Relaxed structures: AgGa2AsTe2

In AgGa2AsTe2, every As atom was replaced by P, Sb or Bi. Each began in the structure of AgGa2AsTe2, and the atoms and the lattice relaxed within its symmetry.

AgGa2AsTe2 (I-4m2), relaxed in PBE0+SOC (our DFT code):
{"group": "I-4m2", "cell": {"a": 4.191, "c": 19.122}, "sites": [["Ag", "2a", 0, 0, 0], ["As", "2c", 0, 0.5, 0.25], ["Ga", "4e", 0, 0, 0.3214], ["Te", "4f", 0, 0.5, 0.5952]]}

AgGa2PTe2 (I-4m2), relaxed in PBEsol (our DFT code):
{"group": "I-4m2", "cell": {"a": 4.112, "c": 18.645}, "sites": [["Ag", "2a", 0, 0, 0], ["Ga", "4e", 0, 0, 0.3183], ["P", "2c", 0, 0.5, 0.25], ["Te", "4f", 0, 0.5, 0.595]]}

AgGa2PTe2 (I-4m2), relaxed in PBE0+SOC (our DFT code):
{"group": "I-4m2", "cell": {"a": 4.117, "c": 19.051}, "sites": [["Ag", "2a", 0, 0, 0], ["Ga", "4e", 0, 0, 0.3177], ["P", "2c", 0, 0.5, 0.25], ["Te", "4f", 0, 0.5, 0.5976]]}

AgGa2PTe2 (I-4m2), relaxed in LDA (CP2K):
{"group": "I-4m2", "cell": {"a": 4.092, "c": 18.549}, "sites": [["Ag", "2a", 0, 0, 0], ["Ga", "4e", 0, 0, 0.3182], ["P", "2c", 0, 0.5, 0.25], ["Te", "4f", 0, 0.5, 0.5952]]}

AgGa2SbTe2 (I-4m2), relaxed in PBEsol (our DFT code):
{"group": "I-4m2", "cell": {"a": 4.335, "c": 18.856}, "sites": [["Ag", "2a", 0, 0, 0], ["Ga", "4e", 0, 0, 0.33], ["Sb", "2c", 0, 0.5, 0.25], ["Te", "4f", 0, 0.5, 0.5874]]}

AgGa2SbTe2 (I-4m2), relaxed in PBE0+SOC (our DFT code):
{"group": "I-4m2", "cell": {"a": 4.337, "c": 19.297}, "sites": [["Ag", "2a", 0, 0, 0], ["Ga", "4e", 0, 0, 0.3288], ["Sb", "2c", 0, 0.5, 0.25], ["Te", "4f", 0, 0.5, 0.5905]]}

AgGa2SbTe2 (I-4m2), relaxed in LDA (CP2K):
{"group": "I-4m2", "cell": {"a": 4.307, "c": 18.757}, "sites": [["Ag", "2a", 0, 0, 0], ["Ga", "4e", 0, 0, 0.3295], ["Sb", "2c", 0, 0.5, 0.25], ["Te", "4f", 0, 0.5, 0.5878]]}

AgGa2BiTe2 (I-4m2), relaxed in PBEsol (our DFT code):
{"group": "I-4m2", "cell": {"a": 4.405, "c": 18.94}, "sites": [["Ag", "2a", 0, 0, 0], ["Bi", "2c", 0, 0.5, 0.25], ["Ga", "4e", 0, 0, 0.3337], ["Te", "4f", 0, 0.5, 0.5847]]}

AgGa2BiTe2 (I-4m2), relaxed in LDA (GPAW):
{"group": "I-4m2", "cell": {"a": 4.353, "c": 18.64}, "sites": [["Ag", "2a", 0, 0, 0], ["Bi", "2c", 0, 0.5, 0.25], ["Ga", "4e", 0, 0, 0.3338], ["Te", "4f", 0, 0.5, 0.584]]}

AgGa2BiTe2 (I-4m2), relaxed in PBE0+SOC (our DFT code):
{"group": "I-4m2", "cell": {"a": 4.403, "c": 19.458}, "sites": [["Ag", "2a", 0, 0, 0], ["Bi", "2c", 0, 0.5, 0.25], ["Ga", "4e", 0, 0, 0.3325], ["Te", "4f", 0, 0.5, 0.5881]]}

AgGa2SbTe2 (I-4m2), held on the lattice of AgGa2AsTe2, relaxed in r2SCAN (our DFT code):
{"group": "I-4m2", "cell": {"a": 4.194, "c": 19.027}, "sites": [["Ag", "2a", 0, 0, 0], ["Ga", "4e", 0, 0, 0.3292], ["Sb", "2c", 0, 0.5, 0.25], ["Te", "4f", 0, 0.5, 0.5894]]}

AgGa2SbTe2 (I-4m2), held on the lattice of AgGa2AsTe2, relaxed in PBEsol (our DFT code):
{"group": "I-4m2", "cell": {"a": 4.19, "c": 18.702}, "sites": [["Ag", "2a", 0, 0, 0], ["Ga", "4e", 0, 0, 0.33], ["Sb", "2c", 0, 0.5, 0.25], ["Te", "4f", 0, 0.5, 0.5876]]}

AgGa2SbTe2 (I-4m2), held on the lattice of AgGa2AsTe2, relaxed in PBE0+SOC (our DFT code):
{"group": "I-4m2", "cell": {"a": 4.191, "c": 19.122}, "sites": [["Ag", "2a", 0, 0, 0], ["Ga", "4e", 0, 0, 0.3292], ["Sb", "2c", 0, 0.5, 0.25], ["Te", "4f", 0, 0.5, 0.5899]]}

AgGa2SbTe2 (I-4m2), held on the lattice of AgGa2AsTe2, relaxed in LDA (CP2K):
{"group": "I-4m2", "cell": {"a": 4.167, "c": 18.614}, "sites": [["Ag", "2a", 0, 0, 0], ["Ga", "4e", 0, 0, 0.3295], ["Sb", "2c", 0, 0.5, 0.25], ["Te", "4f", 0, 0.5, 0.5882]]}
